Relaxed surfaces of TcY6CaSi8O28 (P1)

Miller indices refer to the conventional cell with roughly a = 10.0 Å, b = 8.0 Å, c = 7.3 Å, alpha = 89.8°, beta = 108.9°, gamma = 90.2°. A slab's termination, or an adsorbate's site, needn't be the most stable one. Unless it was free, the lattice is the bulk crystal's, which may come from another functional.

A (001) slab (2 Ca, 56 O, 16 Si, 2 Tc and 12 Y atoms, net moment 6 μB), relaxed in r2SCAN with the first 32 atoms held:
88
Lattice="8.0431 0 0 -0.0501 9.9914 0 0 0 28.936" pbc="T T F"
O 5.63 1.106 12.07
O 6.048 5.866 12.112
O 1.788 0.314 12.307
O 2.027 5.413 12.341
Y 4.082 4.424 12.746
Tc -0.038 9.299 12.731
Y 3.993 9.535 12.698
Y 7.984 4.485 12.767
O 6.158 8.395 13.102
O 6.07 3.336 13.32
Si 6.054 1.745 13.511
Si 6.068 6.799 13.503
O 7.455 0.971 13.867
O 7.367 6.208 14.21
O 4.682 6.287 14.151
O 4.849 1.14 14.387
O 0.629 8.819 14.549
O 0.686 3.697 14.653
O 3.353 3.839 14.726
O 3.274 8.873 14.656
Si 1.952 8.213 15.298
Si 2.019 3.245 15.411
O 1.984 6.674 15.65
O 2.082 1.674 15.773
Y 0.078 0.626 16.097
Y 3.933 5.594 16.145
Ca -0.008 5.522 16.225
Y 3.988 0.461 16.265
O 6.131 9.519 16.501
O 5.899 4.59 16.574
O 1.854 9.094 16.728
O 1.98 4.157 16.82
O 0.584 1.262 7.891
O 3.362 1.332 7.868
O 0.576 6.009 7.857
O 3.35 6.223 7.936
Si 1.99 0.666 8.367
Si 1.978 5.605 8.48
O 1.996 9.071 8.67
O 2.083 4.036 8.925
Ca 0.02 7.814 9.079
Y 0.137 2.906 9.275
Y 3.802 7.85 9.297
Y 3.888 2.744 9.403
O 6.115 1.913 9.618
O 5.906 6.946 9.637
O 1.996 1.462 9.935
O 1.899 6.557 9.951
O 7.372 4.737 10.335
O 4.714 9.678 10.292
O 4.671 4.629 10.435
Si 5.999 5.568 10.451
Si 6.06 0.605 10.56
O 7.403 9.784 10.83
Si 1.847 1.747 11.54
O 0.523 2.644 11.608
Si 1.981 6.816 11.561
O 3.337 7.692 11.669
O 3.235 2.523 11.834
O 0.628 7.66 11.903
O 7.365 2.392 17.214
O 4.684 7.379 17.257
O 4.658 2.279 17.404
Si 5.984 3.222 17.363
Si 6.017 8.263 17.467
O 7.402 7.391 17.661
Si 1.81 9.368 18.396
O 0.555 0.3 18.505
Si 2.032 4.44 18.459
O 3.365 5.328 18.603
O 3.252 0.149 18.675
O 0.649 5.262 18.72
O 5.642 8.794 18.944
O 6.073 3.486 19.001
O 1.767 7.927 19.202
O 2.055 3.023 19.266
Y 7.926 2.202 19.549
Tc 7.945 6.974 19.523
Y 4.185 2.166 19.646
Y 4.06 7.247 19.555
O 6.194 6.004 20.012
O 6.13 0.905 20.378
Si 6.106 4.396 20.461
Si 6.013 9.269 20.488
O 7.461 8.476 20.656
O 7.459 3.774 21.028
O 4.678 3.887 20.976
O 4.764 8.562 21.195

A (1-10) slab (2 Ca, 56 O, 16 Si, 2 Tc and 12 Y atoms, net moment 6 μB), relaxed in r2SCAN with the first 34 atoms held:
88
Lattice="7.2915 0 0 3.1903 12.3911 0 0 0 28.0593" pbc="T T F"
Si 5.582 1.676 11.982
O 7.897 8.533 11.979
O 2.227 4.028 12.211
O 5.397 0.148 12.447
O 5.312 8.239 12.419
O 4.136 2.33 12.456
O 6.647 10.538 12.488
O 6.783 2.483 12.68
Si 6.643 8.985 12.922
O 2.359 7.013 13.071
Y 3.043 0.193 13.213
Si 3.098 3.308 13.343
Y 4.585 6.289 13.314
O 6.929 5.659 13.369
O 9.751 9.862 13.85
O 4.126 12.085 13.786
O 2.265 2.183 14.144
O 3.949 4.315 14.273
O 7.145 8.641 14.434
Si 3.355 10.976 14.669
Y 7.498 1.77 14.765
Tc 9.118 8.105 14.787
Si 7.164 5.49 14.941
O 3.705 7.578 15.201
O 6.975 11.935 15.234
O 7.142 3.97 15.488
O 5.684 6.056 15.503
O 9.632 12.003 15.52
O 5.264 1.817 15.552
O 8.4 6.333 15.617
O 4.222 10.392 15.871
Si 4.982 0.278 15.983
Y 4.818 3.84 16.362
Ca 6.354 9.965 16.369
O 7.671 4.887 7.532
O 7.738 11.962 7.648
O 6.326 2.385 7.897
Si 7.17 3.666 8.481
Y 7.414 6.716 8.646
O 7.297 9.154 8.598
Si 7.297 10.776 8.726
Tc 5.856 0.659 8.792
O 0.427 0.327 9.11
O 3.538 4.85 9.236
O 5.72 11.018 9.281
O 5.306 7.023 9.358
O 6.23 4.691 9.475
O 0.9 3.257 9.671
Si 4.817 5.496 9.843
O 8.41 11.315 9.829
Si 4.681 12.051 10.141
Ca 2.997 2.907 10.227
O 5.511 1.824 10.358
Y 4.87 8.98 10.353
O 8.31 6.358 10.647
O 2.829 8.358 10.801
O 2.349 0.679 11.014
O 3.883 10.893 10.976
Y 7.426 4.378 11.539
O 4.981 5.373 11.453
Si 9.06 7.429 11.599
Y 9.114 10.554 11.737
Si 4.604 6.972 16.431
O 8.799 9.026 16.426
O 0.95 1.295 16.93
O 2.662 3.417 16.95
O 3.78 5.86 17.246
O 5.489 7.938 17.325
O 5.2 0.075 17.588
Y 1.658 5.317 17.622
Y 3.531 11.53 17.681
Si 1.831 2.319 17.84
Si 8.906 8.899 18.076
O 5.465 3.125 18.201
O 5.461 11.061 18.411
O 8.632 7.344 18.524
O 7.463 9.565 18.473
O 8.093 3.421 18.584
O 2.841 9.71 18.613
O 2.725 1.66 18.963
Si 6.566 3.643 19.289
O 6.646 5.293 19.281
Y 6.442 7.522 19.266
Y 4.703 1.203 19.488
Si 6.493 10.512 19.551
O 7.358 11.645 20.252
O 5.946 9.237 20.393
O 6.245 2.637 20.481

A (110) slab (2 Ca, 56 O, 16 Si, 2 Tc and 12 Y atoms, net moment 6 μB), relaxed in r2SCAN with the first 37 atoms held:
88
Lattice="7.2915 0 0 3.277 12.4334 0 0 0 28.4162" pbc="T T F"
Si 1.383 2.367 11.793
O 5.397 4.561 11.784
Y 3.043 5.325 11.862
Y 4.628 11.625 11.976
Si 4.982 8.073 12.221
O 5.167 1.472 12.302
O 8.227 5.81 12.446
O 2.451 1.315 12.556
O 6.972 11.578 12.607
O 5.046 9.601 12.73
O 3.785 7.216 12.826
O 6.442 7.508 12.804
Si 3.93 0.67 13.026
O 7.861 2.912 13.072
Y 5.797 3.393 13.623
Y 7.519 9.595 13.562
Si 7.456 6.504 13.682
O 3.457 4.281 13.766
O 9.562 10.174 14.031
O 3.993 12.255 14.078
O 8.323 7.597 14.451
O 3.908 0.966 14.613
O 6.561 5.517 14.651
Y 1.584 1.808 14.881
Si 3.141 11.176 14.923
Ca 3.164 8.02 14.952
Si 3.452 4.461 15.368
O 6.883 2.347 15.568
O 6.826 10.389 15.632
O 4.707 3.457 15.662
O 4.179 10.144 15.746
O 3.955 5.898 15.95
O 5.605 8.001 15.857
O 2.121 3.844 16.023
O 9.6 11.786 16.162
Si 5.625 9.571 16.316
Tc 5.927 6.16 16.535
O 2.489 4.713 7.826
O 2.79 0.479 7.987
O 3.928 7.115 8.066
Ca 2.968 2.737 8.714
Si 3.128 5.861 8.699
Y 4.449 8.956 8.911
O 7.71 10.868 9.132
Si 6.492 12.004 9.201
O 2.586 9.485 9.461
O 6.79 5.317 9.629
O 5.638 2.817 9.745
O 4.154 4.953 9.702
O 5.277 11.133 9.906
O 2.225 6.455 9.979
O 3.923 0.721 10.204
Si 5.617 4.413 10.17
Si 8.751 10.281 10.267
Tc 5.804 1.039 10.539
Y 7.565 7.01 10.617
O 5.273 7.93 10.632
O 2.197 3.397 10.927
O 0.485 1.266 10.996
O 9.521 11.56 11.013
O 8.055 9.252 11.327
O 2.037 0.771 16.731
Si 5.871 2.913 16.668
Y 7.503 12.328 16.68
O 7.852 6.462 17.173
O 2.368 8.562 17.291
O 6.487 4.242 17.402
O 5.145 1.896 17.685
Y 1.37 4.457 17.935
O 5.367 9.764 17.911
Y 3.042 10.642 17.924
Si 8.793 7.489 18.094
Si 1.701 0.889 18.32
O 5.259 6.627 18.284
O 8.359 11.218 18.619
O 2.54 6.277 18.677
O 0.476 0.052 18.821
O 3.145 0.273 18.845
O 1.89 2.462 18.816
O 7.921 8.018 19.309
Si 4.096 6.136 19.366
Y 4.12 2.321 19.59
O 4.092 4.526 19.61
Y 5.98 8.658 19.748
Si 7.419 11.749 19.864
O 4.375 7.251 20.478
O 6.603 10.575 20.556
O 4.727 0.581 20.687

A (011) slab (2 Ca, 56 O, 16 Si, 2 Tc and 12 Y atoms, net moment 6 μB), relaxed in r2SCAN with the first 29 atoms held:
88
Lattice="9.9916 0 0 -2.3195 10.5757 0 0 0 25.9583" pbc="T T F"
O 0.327 8.297 11.117
O 5.34 8.346 11.429
Y 5.614 4.196 11.596
Y 0.481 4.252 11.705
Tc 6.979 9.444 11.677
Y 2.166 9.502 11.674
Si -0.593 7.26 11.914
Si 4.482 7.131 12.108
O 0.974 0.057 12.151
O 6.211 0.329 12.371
O 7.977 7.818 12.517
O 3.083 7.639 12.715
O 7.399 4.285 12.897
O 2.29 4.43 12.987
O 0.172 6.348 13.006
O 5.356 6.174 13.061
O 4.6 2.99 13.2
O -0.463 2.747 13.312
O 6.496 10.126 13.488
O 1.374 10.17 13.587
Si 3.224 3.435 13.865
Si 8.251 3.454 13.984
Y 0.626 1.009 14.275
Ca 5.522 1.14 14.332
Y 7.195 6.366 14.282
Y 2.084 6.35 14.36
O 2.412 2.252 14.599
O 8.75 4.748 14.846
Si 5.884 9.615 14.916
O 4.77 0.271 7.817
O 9.561 0.11 7.916
O -0.7 8.692 8.006
O 4.508 8.925 7.967
O -1.065 5.798 8.282
O 3.619 5.91 8.355
Si 3.22 9.603 8.529
Si -1.748 9.665 8.654
Ca 5.437 7.17 8.824
Y 0.538 7.216 8.99
Y 4.521 1.74 9.308
Y 9.55 1.764 9.274
O 2.209 8.616 9.351
O 1.385 0.311 9.516
Si 8.282 5.188 9.592
Si 3.244 5.232 9.721
O 6.709 5.298 9.891
O 7.456 8.848 9.884
O 3.892 3.736 9.973
O 8.917 3.718 9.966
O 3.629 10.507 9.966
O 1.678 5.349 10.14
O 6.355 2.311 10.556
O 8.441 0.579 10.842
O -0.907 6.084 10.803
O 1.143 2.331 10.874
O 4.179 6.063 10.889
O 3.407 0.828 11.022
Si 6.833 0.824 11.007
Si 1.804 0.859 10.989
O 7.414 2.505 15.019
Si 0.938 9.666 15.018
O 3.512 4.474 15.153
O 4.335 9.768 15.21
O -0.642 9.815 15.331
O 6.524 8.198 15.396
O 1.491 8.196 15.465
O 9.07 0.081 15.859
O 4.14 0.023 16.042
O 6.041 4.965 16.023
O 3.928 6.776 16.081
O 0.961 5.156 16.214
Si 4.45 5.248 16.345
Si -0.641 5.275 16.311
O -1.241 6.788 16.316
O 0.419 2.017 16.55
O 5.416 2.086 16.693
Tc 7.051 3.193 16.82
Y -1.853 8.818 16.808
Y 3.23 8.766 16.752
Y 2.281 3.227 16.854
Si 9.356 1.019 17.26
Si 4.504 0.927 17.444
O 8.554 4.333 17.367
O 7.969 1.73 17.692
O 3.853 4.584 17.655
O 3.156 1.585 17.943
O 2.973 10.331 18.216
O 7.602 10.405 18.178

A (-221) slab (4 Ca, 112 O, 32 Si, 4 Tc and 24 Y atoms, net moment 12 μB), relaxed in r2SCAN with the first 80 atoms held:
176
Lattice="12.7952 0 0 4.1347 14.1804 0 0 0 28.2516" pbc="T T F"
O 7.269 1.66 11.73
O 8.584 5.149 11.869
O 9.445 8.623 11.949
O 10.532 12.463 11.871
O 13.284 1.738 12.066
O 2.665 8.909 12.127
Si 13.463 3.401 12.24
Si 12.657 0.203 12.345
O 6.016 6.132 12.27
O 6.886 9.242 12.323
O 4.699 2.304 12.391
Si 14.772 7.399 12.386
Si 15.733 10.523 12.376
Y 6.304 11.675 12.493
Y 12.624 11.745 12.499
O 8.054 13.404 12.524
Y 4.187 4.605 12.622
Tc 10.444 4.586 12.637
Y 5.007 8.107 12.583
O 8.515 11.004 12.604
Y 2.851 1.108 12.716
Ca 9.331 1.07 12.705
Y 11.515 8.039 12.662
Si 6.259 2.216 12.828
O 5.337 13.615 12.8
O 2.145 3.486 12.888
Si 7.282 5.325 12.862
O 3.274 6.577 12.881
Si 8.391 9.399 12.88
O 4.464 10.504 12.884
Si 9.279 12.422 12.87
O 6.54 3.841 13.093
O 12.339 3.998 13.276
O 11.475 0.318 13.386
O 14.653 11.088 13.422
O 13.585 7.513 13.473
O 11.54 10.204 13.761
O 9.591 3.348 13.939
O 10.486 6.165 13.855
O 12.474 13.332 13.979
O 6.492 1.642 14.316
O 7.631 5.694 14.372
O 8.599 9.261 14.49
O 9.55 12.404 14.487
O 5.451 8.026 14.786
O 4.579 4.648 14.927
O 6.766 11.515 14.924
O 3.492 0.809 15.004
O 11.466 8.104 15.121
O 9.507 1.094 15.183
Si 11.645 9.766 15.296
O 4.198 12.498 15.326
O 0.933 1.427 15.379
Si 9.781 2.708 15.432
Si 10.839 6.569 15.401
O 2.881 8.669 15.446
Si 12.954 13.765 15.442
Y 13.147 3.861 15.549
Y 11.85 0.292 15.638
Y 6.672 3.93 15.555
O 2.101 5.59 15.579
Y 5.562 0.224 15.718
O 2.562 3.19 15.659
Tc 8.626 10.951 15.693
Y 15.164 10.971 15.678
Ca 7.513 7.436 15.761
Y 13.828 7.474 15.772
Si 2.438 1.585 15.936
O 11.307 2.689 15.939
Si 3.327 4.607 15.925
O 12.18 5.801 15.856
Si 4.441 8.582 15.883
O 13.123 9.852 15.944
Si 5.464 11.691 15.918
O 14.251 12.943 15.936
O 4.722 10.207 16.149
O 10.521 10.364 16.332
O 9.657 6.684 16.442
O 8.7 3.274 16.478
O 11.767 13.879 16.528
O 3.333 4.73 8.124
O 4.382 8.076 8.08
O 2.311 1.192 8.202
O 5.117 12.059 8.221
O 13.316 9.385 8.847
O 6.481 9.713 8.832
O 12.428 6.076 8.941
O 14.695 12.9 8.96
O 11.365 2.21 9.093
O 4.528 2.51 9.116
Si 5.571 8.28 9.094
Si 6.335 11.326 9.123
O 4.897 0.142 9.227
Si 3.572 1.145 9.205
Si 4.418 4.184 9.165
O 6.065 4.381 9.229
O 11.966 13.983 9.157
O 10.195 4.671 9.334
O 6.974 7.355 9.283
O 10.554 10.132 9.34
O 8.606 2.85 9.373
O 9.795 7.082 9.429
O 7.917 11.634 9.375
Y 1.657 5.365 9.453
Ca 2.616 8.8 9.488
Y 0.629 1.629 9.582
Y 6.757 1.752 9.565
Y 7.946 5.383 9.606
Y 10.078 12.427 9.635
Si 10.188 3.056 9.745
Si 11.053 6.043 9.71
Y 8.696 8.92 9.744
Si 12.194 10.013 9.739
Tc 3.718 12.341 9.658
Si 13.27 13.128 9.75
O 12.414 11.687 9.924
O 4.814 8.502 10.503
O 5.473 11.663 10.502
O 2.713 1.134 10.593
O 13.482 3.757 10.647
O 3.704 4.65 10.556
O 16.541 13.975 10.745
O 14.403 6.99 10.868
O 15.511 11.162 10.874
O 12.277 9.563 11.308
O 13.505 13.514 11.297
O 10.363 3.025 11.4
O 11.243 5.996 11.374
O 5.619 2.336 16.842
O 8.748 12.506 16.931
O 6.734 5.482 17.043
O 7.871 9.649 16.956
O 4.621 8.094 17.45
O 5.667 12.064 17.487
O 2.497 1.393 17.582
O 3.567 4.689 17.562
O 12.156 0.336 17.742
O 13.569 3.724 17.712
O 15.351 10.66 17.744
O 14.571 7.585 17.763
O 5.558 0.247 18.265
O 7.819 7.43 18.347
Si 5.632 1.92 18.407
Si 7.971 9.094 18.515
Y 11.487 10.166 18.541
Si 8.994 12.889 18.534
Tc 2.532 3.079 18.623
Si 7.04 5.946 18.561
Y 10.169 6.702 18.628
Y 4.762 10.307 18.577
Y 9.095 3.037 18.682
Y 12.111 13.725 18.72
Y 3.671 6.595 18.783
O 12.092 7.828 18.764
O 9.775 0.787 19.019
O 7.154 2.03 19.023
Si 12.574 3.741 19.041
O 9.567 9.075 18.964
O 13.298 11.88 19.038
O 10.41 12.116 18.968
Ca 5.584 13.816 19.013
Si 11.463 0.824 19.114
O 11.447 2.543 19.09
O 11.591 5.009 19.123
O 8.403 5.109 19.09
Si 13.731 7.869 19.123
O 4.346 2.558 19.204
Si 14.624 10.863 19.177
O 6.741 9.674 19.327
O 5.715 6.069 19.436
O 7.721 13.022 19.421
O 13.665 9.511 19.471
O 1.141 3.272 19.964
O 14.648 7.007 20.124
O 15.959 10.915 20.073
O 12.367 0.259 20.265
